Relaxed structures from a DFT study of the reaction N-AlMe2* + NH3 + NH3 → N-AlMe(NH2)* + CH4 + NH3 (co-reactant's ligand exchange; following N-H* + AlMe3 → N-AlMe2* + CH4; the grafted Al is bonded to one N and two NH2 of the surface) on β-Si3N4(0001) with 6.0 NH2 and 6.0 NH per nm²

They can include metastable forms and reference structures, such as a clean host or a free molecule. Learned potentials proposed many of the starting structures, and made any amorphous part.

A slab (AlC2H50N69Si45), relaxed in r2SCAN+rVV10 with the first 60 atoms held:
167
Lattice="13.1581 0 0 -6.5791 11.3953 0 0 0 27.5" pbc="T T F"
H 10.907 0.976 6
H 6.859 1.361 6
H 1.971 1.461 6
H 4.328 4.775 6
H 0.28 5.159 6
H 8.55 5.26 6
H -2.251 8.573 6
H 6.859 8.958 6
H 1.971 9.058 6
H 4.546 1.866 6.36
H -0.657 2.727 6.36
H 9.268 3.005 6.359
H -2.033 5.664 6.36
H 5.922 6.525 6.36
H 2.69 6.803 6.359
H 4.546 9.463 6.36
H -0.657 10.323 6.36
H -3.89 10.602 6.359
N 8.772 0 7.197
Si 10.487 0.212 7.197
Si 7.731 1.378 7.197
Si 1.52 2.207 7.197
N -0.203 2.392 7.197
N 4.609 2.426 7.197
N 8.752 2.779 7.197
N 2.193 3.798 7.197
Si 3.908 4.011 7.197
Si 1.152 5.177 7.197
Si 8.099 6.006 7.197
N -1.97 6.225 7.197
N 6.376 6.19 7.197
N 2.173 6.577 7.197
N -4.386 7.597 7.197
Si -2.672 7.809 7.197
Si 7.731 8.975 7.197
Si 1.52 9.804 7.197
N -0.203 9.989 7.197
N 4.609 10.023 7.197
N -4.406 10.375 7.197
N 4.386 0 8.649
N 10.985 1.02 8.649
N 1.97 1.372 8.649
N 6.782 1.406 8.649
Si 5.059 1.591 8.649
Si -1.152 2.42 8.649
Si 9.251 3.586 8.649
N -2.193 3.798 8.649
N 4.406 4.818 8.649
N 0.203 5.205 8.649
N 8.549 5.171 8.649
Si -1.52 5.39 8.649
Si 5.427 6.218 8.649
Si 2.672 7.384 8.649
N 4.386 7.597 8.649
N -2.173 8.617 8.649
N 1.97 8.969 8.649
N 6.782 9.003 8.649
Si 5.059 9.188 8.649
Si -1.152 10.017 8.649
Si -3.908 11.183 8.649
N 8.773 0.001 10.119
Si 10.496 0.199 10.095
Si 7.743 1.392 10.096
Si 1.507 2.207 10.101
N -0.215 2.401 10.089
N 4.61 2.406 10.089
N 8.754 2.801 10.095
N 2.193 3.799 10.133
Si 3.914 3.996 10.102
Si 1.158 5.189 10.104
Si 8.085 6.011 10.102
N -1.962 6.214 10.096
N 6.359 6.194 10.099
N 2.184 6.59 10.097
N -4.388 7.603 10.135
Si -2.666 7.798 10.104
Si 7.728 8.988 10.104
Si 1.512 9.808 10.096
N -0.215 9.975 10.099
N 4.614 10.007 10.107
N -4.403 10.387 10.096
N 10.986 1.02 11.527
N 6.791 1.409 11.541
Si 5.075 1.556 11.533
Si -1.166 2.416 11.545
N 1.975 8.98 11.55
N 1.958 1.37 11.553
Si 9.241 3.613 11.556
N -2.195 3.807 11.645
N 4.415 4.793 11.559
N 0.22 5.235 11.562
N 8.53 5.191 11.561
Si -1.503 5.391 11.56
Si 5.409 6.21 11.557
Si 2.676 7.401 11.554
N -2.166 8.588 11.568
N 6.782 9.015 11.562
Si 5.051 9.22 11.611
Si -1.144 9.982 11.57
Si -3.909 11.192 11.555
N -2.185 11.364 11.647
N 4.388 7.603 11.662
N -0.144 2.441 12.915
N 4.549 2.402 12.9
N 8.727 2.762 12.94
N -2.026 6.248 12.947
N 6.416 6.218 12.941
N -4.411 10.324 12.949
Si 10.502 0.236 12.999
Si 7.719 1.386 13.003
Si 1.545 2.216 13.012
Si 3.915 3.975 13.007
Si 1.156 5.167 13.022
Si 8.107 6.004 13.032
N 2.186 6.537 12.951
Si -2.69 7.818 13.029
Si 7.722 8.961 12.998
Si 1.59 9.846 12.992
N -0.121 9.989 12.957
N 4.57 10.056 13.012
N 8.784 0.039 13.142
N 2.205 3.805 13.175
N 8.756 7.599 13.198
H 4.158 1.781 13.605
H 9.517 2.646 13.584
H -0.482 3.121 13.595
H -2.434 5.608 13.627
H 2.967 6.47 13.601
H -3.638 10.249 13.612
H -0.453 10.693 13.62
H 5.943 6.634 13.736
N 10.859 1.298 14.32
N 6.72 1.282 14.414
N 2.106 1.394 14.423
N 4.429 4.727 14.446
N 0.155 5.092 14.428
N 8.656 5.187 14.444
N -2.258 8.736 14.428
H 11.838 1.496 14.47
H 1.962 8.096 14.537
N 2.231 9.072 14.45
N 6.714 9.076 14.473
H 1.843 0.429 14.553
H 6.042 2.019 14.553
H 8.407 4.217 14.572
H 5.407 4.86 14.644
H -0.512 5.837 14.566
H -1.28 8.953 14.557
Al 4.519 9.202 14.71
H 6.818 10.023 14.834
H 10.448 0.981 15.187
H 7.081 8.462 15.195
H 7.237 1.105 15.265
H 2.048 1.92 15.283
H 3.892 4.572 15.283
H 0.644 4.871 15.284
H 8.643 5.71 15.307
H -2.688 8.429 15.289
H 1.892 9.566 15.272
H 3.633 6.724 15.375
C 4.358 7.467 15.692
H 5.282 6.917 15.908
H 5.396 11.27 16.197
C 4.691 10.438 16.29
H 4.005 7.838 16.663
H 3.75 10.877 16.651
H 5.052 9.823 17.125

A slab (AlC2H56N71Si45), relaxed in r2SCAN+rVV10 with the first 60 atoms held:
175
Lattice="13.1581 0 0 -6.5791 11.3953 0 0 0 27.5" pbc="T T F"
H 10.907 0.976 6
H 6.859 1.361 6
H 1.971 1.461 6
H 4.328 4.775 6
H 0.28 5.159 6
H 8.55 5.26 6
H -2.251 8.573 6
H 6.859 8.958 6
H 1.971 9.058 6
H 4.546 1.866 6.36
H -0.657 2.727 6.36
H 9.268 3.005 6.359
H -2.033 5.664 6.36
H 5.922 6.525 6.36
H 2.69 6.803 6.359
H 4.546 9.463 6.36
H -0.657 10.323 6.36
H -3.89 10.602 6.359
N 8.772 0 7.197
Si 10.487 0.212 7.197
Si 7.731 1.378 7.197
Si 1.52 2.207 7.197
N -0.203 2.392 7.197
N 4.609 2.426 7.197
N 8.752 2.779 7.197
N 2.193 3.798 7.197
Si 3.908 4.011 7.197
Si 1.152 5.177 7.197
Si 8.099 6.006 7.197
N -1.97 6.225 7.197
N 6.376 6.19 7.197
N 2.173 6.577 7.197
N -4.386 7.597 7.197
Si -2.672 7.809 7.197
Si 7.731 8.975 7.197
Si 1.52 9.804 7.197
N -0.203 9.989 7.197
N 4.609 10.023 7.197
N -4.406 10.375 7.197
N 4.386 0 8.649
N 10.985 1.02 8.649
N 1.97 1.372 8.649
N 6.782 1.406 8.649
Si 5.059 1.591 8.649
Si -1.152 2.42 8.649
Si 9.251 3.586 8.649
N -2.193 3.798 8.649
N 4.406 4.818 8.649
N 0.203 5.205 8.649
N 8.549 5.171 8.649
Si -1.52 5.39 8.649
Si 5.427 6.218 8.649
Si 2.672 7.384 8.649
N 4.386 7.597 8.649
N -2.173 8.617 8.649
N 1.97 8.969 8.649
N 6.782 9.003 8.649
Si 5.059 9.188 8.649
Si -1.152 10.017 8.649
Si -3.908 11.183 8.649
N 8.775 0 10.115
Si 10.497 0.199 10.096
Si 7.747 1.39 10.094
Si 1.506 2.206 10.104
N -0.216 2.398 10.09
N 4.612 2.41 10.088
N 8.755 2.8 10.095
N 2.192 3.798 10.13
Si 3.912 4 10.107
Si 1.158 5.188 10.104
Si 8.084 6.01 10.102
N -1.962 6.211 10.097
N 6.357 6.191 10.102
N 2.184 6.59 10.097
N -4.389 7.602 10.129
Si -2.666 7.796 10.101
Si 7.73 8.988 10.102
Si 1.513 9.809 10.096
N -0.214 9.976 10.096
N 4.612 10.006 10.107
N -4.401 10.388 10.096
N 10.981 1.016 11.532
N 6.799 1.401 11.539
Si 5.084 1.553 11.52
Si -1.166 2.412 11.547
N 1.956 1.372 11.56
Si 9.242 3.612 11.557
N -2.195 3.805 11.648
N 4.405 4.794 11.571
N 0.221 5.23 11.562
N 8.532 5.189 11.56
Si -1.501 5.388 11.562
Si 5.406 6.206 11.56
Si 2.674 7.405 11.551
N -2.165 8.587 11.562
N 1.974 8.984 11.552
N 6.783 9.021 11.56
Si 5.052 9.219 11.609
Si -1.145 9.981 11.563
Si -3.905 11.197 11.553
N -2.182 11.365 11.64
N 4.387 7.603 11.664
N -0.144 2.431 12.914
N 4.571 2.409 12.882
N 8.725 2.764 12.943
N 6.416 6.216 12.942
N 2.17 6.542 12.944
Si 10.502 0.229 13.005
Si 7.724 1.384 13.002
Si 1.542 2.218 13.027
Si 3.916 3.966 13.03
Si 1.152 5.162 13.025
Si 8.111 6.007 13.029
N -2.014 6.249 12.951
Si -2.687 7.814 13.022
Si 7.731 8.965 12.989
Si 1.579 9.837 13.002
N -0.131 9.989 12.951
N 4.585 10.054 13.017
N -4.389 10.324 12.951
N 8.782 0.032 13.15
N 2.206 3.807 13.173
N 8.76 7.603 13.164
H 9.509 2.664 13.595
H -0.499 3.081 13.614
H -2.419 5.616 13.639
H 2.909 6.568 13.638
H -3.588 10.179 13.571
H -0.479 10.668 13.626
H 4.393 1.796 13.665
H 5.959 6.647 13.738
N 10.866 1.282 14.332
H 2.147 0.417 14.42
N 6.728 1.305 14.427
N 0.168 5.087 14.436
N -2.286 8.738 14.428
N 1.964 1.409 14.499
H 11.847 1.451 14.506
N 8.659 5.225 14.462
N 2.181 9.063 14.46
N 6.757 9.078 14.487
H 6.163 2.118 14.632
H 8.396 4.263 14.617
N 4.492 4.484 14.555
H 5.46 4.765 14.616
H -0.497 5.823 14.616
H 1.854 8.114 14.596
H -1.312 8.927 14.616
Al 4.677 9.205 14.703
H 6.975 9.998 14.875
H 2.666 1.874 15.059
H 7.261 1.048 15.248
H 10.422 0.983 15.188
H 3.933 5.059 15.162
H 7.161 8.425 15.169
H 0.624 4.761 15.276
H 8.565 5.796 15.294
H -2.791 8.465 15.26
H 1.926 9.613 15.275
H 3.56 6.828 15.35
C 4.429 7.431 15.612
H 5.291 6.76 15.686
H 5.33 11.293 16.245
C 4.691 10.409 16.315
H 1.335 0.315 16.439
H 4.228 7.762 16.639
H 3.705 10.765 16.641
N 7.944 7.795 17.017
H 8.041 8.807 17.139
H 5.073 9.808 17.152
N -5.196 11.016 17.184
H 7.057 7.533 17.434
H 8.666 7.355 17.576
H -6.084 11.073 17.672
H -4.488 11.346 17.83

A slab (AlC2H56N71Si45), relaxed in r2SCAN+rVV10 with the first 60 atoms held:
175
Lattice="13.1581 0 0 -6.5791 11.3953 0 0 0 27.5" pbc="T T F"
H 10.907 0.976 6
H 6.859 1.361 6
H 1.971 1.461 6
H 4.328 4.775 6
H 0.28 5.159 6
H 8.55 5.26 6
H -2.251 8.573 6
H 6.859 8.958 6
H 1.971 9.058 6
H 4.546 1.866 6.36
H -0.657 2.727 6.36
H 9.268 3.005 6.359
H -2.033 5.664 6.36
H 5.922 6.525 6.36
H 2.69 6.803 6.359
H 4.546 9.463 6.36
H -0.657 10.323 6.36
H -3.89 10.602 6.359
N 8.772 0 7.197
Si 10.487 0.212 7.197
Si 7.731 1.378 7.197
Si 1.52 2.207 7.197
N -0.203 2.392 7.197
N 4.609 2.426 7.197
N 8.752 2.779 7.197
N 2.193 3.798 7.197
Si 3.908 4.011 7.197
Si 1.152 5.177 7.197
Si 8.099 6.006 7.197
N -1.97 6.225 7.197
N 6.376 6.19 7.197
N 2.173 6.577 7.197
N -4.386 7.597 7.197
Si -2.672 7.809 7.197
Si 7.731 8.975 7.197
Si 1.52 9.804 7.197
N -0.203 9.989 7.197
N 4.609 10.023 7.197
N -4.406 10.375 7.197
N 4.386 0 8.649
N 10.985 1.02 8.649
N 1.97 1.372 8.649
N 6.782 1.406 8.649
Si 5.059 1.591 8.649
Si -1.152 2.42 8.649
Si 9.251 3.586 8.649
N -2.193 3.798 8.649
N 4.406 4.818 8.649
N 0.203 5.205 8.649
N 8.549 5.171 8.649
Si -1.52 5.39 8.649
Si 5.427 6.218 8.649
Si 2.672 7.384 8.649
N 4.386 7.597 8.649
N -2.173 8.617 8.649
N 1.97 8.969 8.649
N 6.782 9.003 8.649
Si 5.059 9.188 8.649
Si -1.152 10.017 8.649
Si -3.908 11.183 8.649
N 8.775 0.002 10.119
Si 10.497 0.2 10.096
Si 7.744 1.392 10.096
Si 1.508 2.208 10.102
N -0.215 2.401 10.089
N 4.611 2.407 10.088
N 8.756 2.799 10.094
N 2.195 3.8 10.134
Si 3.916 3.997 10.106
Si 1.159 5.188 10.104
Si 8.084 6.01 10.102
N -1.961 6.212 10.097
N 6.358 6.193 10.099
N 2.184 6.591 10.097
N -4.389 7.601 10.13
Si -2.666 7.797 10.103
Si 7.729 8.987 10.104
Si 1.512 9.81 10.095
N -0.214 9.976 10.097
N 4.613 10.007 10.106
N -4.405 10.388 10.097
N 10.988 1.017 11.531
N 6.793 1.407 11.54
Si 5.076 1.552 11.527
Si -1.163 2.414 11.547
Si 2.675 7.406 11.55
N 1.958 1.374 11.555
Si 9.244 3.611 11.555
N -2.193 3.806 11.647
N 4.418 4.79 11.569
N 0.222 5.232 11.564
N 8.528 5.186 11.558
Si -1.502 5.391 11.563
Si 5.409 6.209 11.557
N -2.166 8.588 11.564
N 1.975 8.984 11.55
N 6.782 9.015 11.561
Si 5.053 9.22 11.608
Si -1.147 9.982 11.565
Si -3.912 11.194 11.557
N -2.188 11.362 11.641
N 4.388 7.602 11.665
N -0.14 2.439 12.917
N 4.553 2.395 12.892
N 8.732 2.758 12.939
N -2.022 6.25 12.95
N 6.42 6.233 12.943
N 2.175 6.544 12.945
Si 10.502 0.231 13.001
Si 7.72 1.386 13.003
Si 1.55 2.216 13.017
Si 3.921 3.961 13.024
Si 1.157 5.165 13.024
Si 8.118 6.008 13.027
Si -2.688 7.82 13.027
Si 7.723 8.962 12.998
Si 1.581 9.845 12.995
N -0.129 9.989 12.953
N 4.574 10.052 13.013
N -4.418 10.332 12.953
N 8.783 0.037 13.146
N 2.21 3.809 13.183
N 8.76 7.604 13.174
H 4.194 1.775 13.614
H 9.52 2.647 13.585
H -0.482 3.113 13.6
H -2.435 5.617 13.634
H 2.925 6.558 13.628
H -3.646 10.26 13.617
H -0.47 10.68 13.623
H 5.999 6.763 13.699
N 10.868 1.28 14.33
N 6.72 1.293 14.416
N 2.111 1.403 14.429
H 5.462 4.959 14.422
N 0.164 5.094 14.433
N 8.666 5.196 14.443
N -2.274 8.735 14.433
H 11.849 1.476 14.474
H 8.397 4.227 14.538
N 4.545 4.538 14.516
N 6.727 9.05 14.483
N 2.199 9.079 14.458
H 1.844 0.447 14.599
H 6.053 2.038 14.569
H -0.513 5.828 14.58
H 1.883 8.123 14.582
H -1.298 8.935 14.595
Al 4.596 9.19 14.698
H 6.866 9.99 14.851
H 3.975 5.134 15.093
H 10.462 0.955 15.195
H 7.114 8.417 15.199
H 7.231 1.081 15.262
H 2.149 1.954 15.274
H 0.637 4.837 15.287
H 8.487 5.721 15.29
H -2.742 8.43 15.275
H 1.906 9.618 15.268
H 3.467 6.835 15.387
C 4.355 7.423 15.626
H 5.206 6.743 15.697
H 5.398 11.244 16.23
H 5.864 4.104 16.32
C 4.705 10.401 16.304
H 3.749 10.819 16.647
H 4.174 7.769 16.652
H 7.245 3.615 17.035
H 7.182 6.342 17.041
N 7.508 7.311 16.969
N 6.508 4.31 17.082
H 5.06 9.789 17.144
H 6.798 7.876 17.424
H 8.338 7.385 17.546
H 6.001 4.13 17.941

A slab (AlC2H56N71Si45), relaxed in r2SCAN+rVV10 with the first 60 atoms held:
175
Lattice="13.1581 0 0 -6.5791 11.3953 0 0 0 27.5" pbc="T T F"
H 10.907 0.976 6
H 6.859 1.361 6
H 1.971 1.461 6
H 4.328 4.775 6
H 0.28 5.159 6
H 8.55 5.26 6
H -2.251 8.573 6
H 6.859 8.958 6
H 1.971 9.058 6
H 4.546 1.866 6.36
H -0.657 2.727 6.36
H 9.268 3.005 6.359
H -2.033 5.664 6.36
H 5.922 6.525 6.36
H 2.69 6.803 6.359
H 4.546 9.463 6.36
H -0.657 10.323 6.36
H -3.89 10.602 6.359
N 8.772 0 7.197
Si 10.487 0.212 7.197
Si 7.731 1.378 7.197
Si 1.52 2.207 7.197
N -0.203 2.392 7.197
N 4.609 2.426 7.197
N 8.752 2.779 7.197
N 2.193 3.798 7.197
Si 3.908 4.011 7.197
Si 1.152 5.177 7.197
Si 8.099 6.006 7.197
N -1.97 6.225 7.197
N 6.376 6.19 7.197
N 2.173 6.577 7.197
N -4.386 7.597 7.197
Si -2.672 7.809 7.197
Si 7.731 8.975 7.197
Si 1.52 9.804 7.197
N -0.203 9.989 7.197
N 4.609 10.023 7.197
N -4.406 10.375 7.197
N 4.386 0 8.649
N 10.985 1.02 8.649
N 1.97 1.372 8.649
N 6.782 1.406 8.649
Si 5.059 1.591 8.649
Si -1.152 2.42 8.649
Si 9.251 3.586 8.649
N -2.193 3.798 8.649
N 4.406 4.818 8.649
N 0.203 5.205 8.649
N 8.549 5.171 8.649
Si -1.52 5.39 8.649
Si 5.427 6.218 8.649
Si 2.672 7.384 8.649
N 4.386 7.597 8.649
N -2.173 8.617 8.649
N 1.97 8.969 8.649
N 6.782 9.003 8.649
Si 5.059 9.188 8.649
Si -1.152 10.017 8.649
Si -3.908 11.183 8.649
N 8.775 0.002 10.115
Si 10.497 0.198 10.096
Si 7.746 1.392 10.094
Si 1.506 2.206 10.104
N -0.216 2.4 10.089
N 4.612 2.409 10.087
N 8.755 2.802 10.096
N 2.194 3.796 10.129
Si 3.914 3.999 10.108
Si 1.162 5.185 10.101
Si 8.083 6.009 10.104
N -1.963 6.214 10.096
N 6.357 6.19 10.102
N 2.184 6.59 10.096
N 8.768 7.601 10.132
Si -2.67 7.799 10.101
Si 7.728 8.988 10.106
Si 1.513 9.809 10.097
N -0.214 9.976 10.095
N 4.614 10.005 10.107
N -4.403 10.388 10.096
N 10.981 1.017 11.531
N 6.796 1.406 11.539
Si 5.081 1.554 11.521
Si -1.166 2.412 11.545
Si 2.675 7.407 11.549
N 1.953 1.371 11.559
Si 9.241 3.616 11.558
N 4.407 4.791 11.573
N 0.224 5.223 11.558
N 8.532 5.194 11.566
Si -1.496 5.386 11.55
Si 5.406 6.204 11.561
N -2.169 8.588 11.562
N 1.973 8.983 11.551
N 6.786 9.016 11.568
Si 5.053 9.216 11.61
Si -1.147 9.983 11.56
Si -3.908 11.197 11.554
N -2.185 11.366 11.638
N -2.194 3.806 11.65
N 4.388 7.6 11.661
N -0.143 2.436 12.91
N 4.563 2.403 12.886
N 8.737 2.752 12.942
N 6.415 6.212 12.944
N -1.996 6.261 12.937
N 2.167 6.544 12.941
N -0.131 9.995 12.945
Si 10.5 0.225 13.002
Si 7.721 1.38 13.002
Si 1.544 2.215 13.028
Si 3.918 3.964 13.036
Si 1.157 5.162 13.019
Si 8.104 6.013 13.042
Si -2.684 7.82 13.026
Si 7.726 8.963 13.008
Si 1.578 9.838 13.002
N 4.572 10.05 13.011
N -4.388 10.32 12.95
N 8.781 0.032 13.148
N 2.205 3.806 13.175
N 8.768 7.6 13.192
H 4.295 1.781 13.638
H 9.535 2.617 13.574
H -0.509 3.067 13.619
H 2.901 6.577 13.64
H -3.589 10.203 13.575
H -0.472 10.683 13.618
H -2.193 5.617 13.691
H 5.956 6.617 13.753
N 10.872 1.276 14.331
N 6.723 1.298 14.422
N 0.174 5.117 14.445
N -2.241 8.718 14.432
H 2.029 0.413 14.53
N 1.979 1.416 14.482
H 11.858 1.433 14.495
H 8.352 4.191 14.467
N 8.46 5.198 14.525
N 2.167 9.071 14.464
N 6.743 9.124 14.483
H 6.112 2.085 14.598
N 4.493 4.481 14.558
H 5.472 4.719 14.638
H 1.854 8.118 14.607
H -1.261 8.915 14.575
H -0.35 5.949 14.675
Al 4.675 9.207 14.703
H 6.883 10.09 14.778
H 9.341 5.404 14.976
H 10.449 0.953 15.19
H 2.526 1.896 15.177
H 3.951 5.077 15.159
H 7.262 1.093 15.255
H 0.652 4.755 15.259
H 3.528 6.839 15.321
H -2.711 8.471 15.293
H 7.115 8.537 15.261
H 1.917 9.621 15.279
C 4.404 7.43 15.589
H 5.26 6.756 15.666
H 7.937 6.596 16.238
H -3.079 10.451 16.163
C 4.723 10.408 16.313
H 5.401 11.266 16.256
H 4.205 7.758 16.617
N 7.742 7.483 16.698
H 3.758 10.802 16.66
H -4.522 10.459 16.916
H -4.55 7.896 17.03
N -3.561 10.144 17.002
H 5.092 9.786 17.14
H 7.156 7.297 17.502
H -3.159 10.665 17.773

A slab (AlC2H56N71Si45), relaxed in r2SCAN+rVV10 with the first 60 atoms held:
175
Lattice="13.1581 0 0 -6.5791 11.3953 0 0 0 27.5" pbc="T T F"
H 10.907 0.976 6
H 6.859 1.361 6
H 1.971 1.461 6
H 4.328 4.775 6
H 0.28 5.159 6
H 8.55 5.26 6
H -2.251 8.573 6
H 6.859 8.958 6
H 1.971 9.058 6
H 4.546 1.866 6.36
H -0.657 2.727 6.36
H 9.268 3.005 6.359
H -2.033 5.664 6.36
H 5.922 6.525 6.36
H 2.69 6.803 6.359
H 4.546 9.463 6.36
H -0.657 10.323 6.36
H -3.89 10.602 6.359
N 8.772 0 7.197
Si 10.487 0.212 7.197
Si 7.731 1.378 7.197
Si 1.52 2.207 7.197
N -0.203 2.392 7.197
N 4.609 2.426 7.197
N 8.752 2.779 7.197
N 2.193 3.798 7.197
Si 3.908 4.011 7.197
Si 1.152 5.177 7.197
Si 8.099 6.006 7.197
N -1.97 6.225 7.197
N 6.376 6.19 7.197
N 2.173 6.577 7.197
N -4.386 7.597 7.197
Si -2.672 7.809 7.197
Si 7.731 8.975 7.197
Si 1.52 9.804 7.197
N -0.203 9.989 7.197
N 4.609 10.023 7.197
N -4.406 10.375 7.197
N 4.386 0 8.649
N 10.985 1.02 8.649
N 1.97 1.372 8.649
N 6.782 1.406 8.649
Si 5.059 1.591 8.649
Si -1.152 2.42 8.649
Si 9.251 3.586 8.649
N -2.193 3.798 8.649
N 4.406 4.818 8.649
N 0.203 5.205 8.649
N 8.549 5.171 8.649
Si -1.52 5.39 8.649
Si 5.427 6.218 8.649
Si 2.672 7.384 8.649
N 4.386 7.597 8.649
N -2.173 8.617 8.649
N 1.97 8.969 8.649
N 6.782 9.003 8.649
Si 5.059 9.188 8.649
Si -1.152 10.017 8.649
Si -3.908 11.183 8.649
N 8.775 0.001 10.115
Si 10.497 0.199 10.096
Si 7.747 1.39 10.094
Si 1.506 2.206 10.104
N -0.216 2.398 10.09
N 4.612 2.409 10.088
N 8.755 2.8 10.095
N 2.192 3.798 10.131
Si 3.912 4 10.107
Si 1.158 5.188 10.104
Si 8.084 6.01 10.102
N -1.962 6.212 10.097
N 6.357 6.191 10.102
N 2.183 6.591 10.097
N -4.389 7.602 10.129
Si -2.667 7.796 10.102
Si 7.73 8.988 10.102
Si 1.513 9.809 10.096
N -0.214 9.976 10.096
N 4.613 10.006 10.107
N -4.402 10.388 10.096
N 10.981 1.017 11.532
N 6.799 1.4 11.539
Si 5.084 1.552 11.519
Si -1.166 2.412 11.547
N 1.956 1.372 11.559
Si 9.242 3.612 11.557
N -2.195 3.805 11.648
N 4.405 4.794 11.571
N 0.221 5.231 11.562
N 8.531 5.189 11.56
Si -1.501 5.389 11.563
Si 5.406 6.206 11.559
Si 2.675 7.406 11.551
N -2.165 8.587 11.562
N 1.975 8.984 11.552
N 6.783 9.02 11.56
Si 5.052 9.219 11.608
Si -1.145 9.98 11.563
Si -3.906 11.197 11.553
N -2.183 11.365 11.64
N 4.387 7.603 11.664
N -0.144 2.431 12.914
N 4.57 2.408 12.881
N 8.724 2.765 12.943
N 6.416 6.216 12.942
N 2.17 6.543 12.945
Si 10.502 0.229 13.005
Si 7.724 1.384 13.002
Si 1.542 2.219 13.026
Si 3.917 3.965 13.03
Si 1.153 5.163 13.025
Si 8.111 6.007 13.029
N -2.015 6.249 12.951
Si -2.688 7.815 13.022
Si 7.729 8.965 12.99
Si 1.58 9.837 13.002
N -0.13 9.988 12.951
N 4.584 10.054 13.016
N -4.391 10.324 12.952
N 8.782 0.032 13.15
N 2.206 3.808 13.173
N 8.759 7.603 13.164
H 9.509 2.662 13.595
H -0.497 3.083 13.613
H -2.421 5.616 13.639
H 2.911 6.567 13.637
H -3.59 10.18 13.573
H -0.478 10.669 13.626
H 4.394 1.795 13.665
H 5.958 6.644 13.739
N 10.866 1.282 14.332
H 2.143 0.419 14.42
N 6.728 1.305 14.427
N 0.168 5.087 14.436
N -2.287 8.738 14.428
N 1.964 1.411 14.499
H 11.847 1.454 14.502
N 8.659 5.226 14.462
N 2.185 9.064 14.459
N 6.754 9.076 14.488
H 6.163 2.119 14.632
H 8.398 4.263 14.617
N 4.497 4.479 14.555
H 5.468 4.749 14.61
H -0.499 5.822 14.614
H 1.861 8.113 14.593
H -1.313 8.926 14.615
Al 4.673 9.204 14.701
H 6.977 9.991 14.882
H 2.669 1.873 15.058
H 7.261 1.047 15.248
H 10.426 0.981 15.19
H 3.947 5.063 15.16
H 7.155 8.417 15.165
H 0.624 4.763 15.276
H 8.566 5.796 15.295
H -2.79 8.461 15.261
H 1.927 9.611 15.275
H 3.56 6.827 15.356
C 4.432 7.429 15.611
H 5.294 6.757 15.678
H 5.324 11.294 16.244
C 4.691 10.407 16.315
H 1.317 0.335 16.423
H 4.24 7.758 16.64
H 3.704 10.755 16.647
N 7.97 7.816 17.015
H -5.08 8.829 17.114
H 5.08 9.807 17.149
N -5.197 11.032 17.164
H 7.083 7.576 17.444
H 8.689 7.379 17.58
H -6.072 11.085 17.674
H -4.47 11.356 17.793
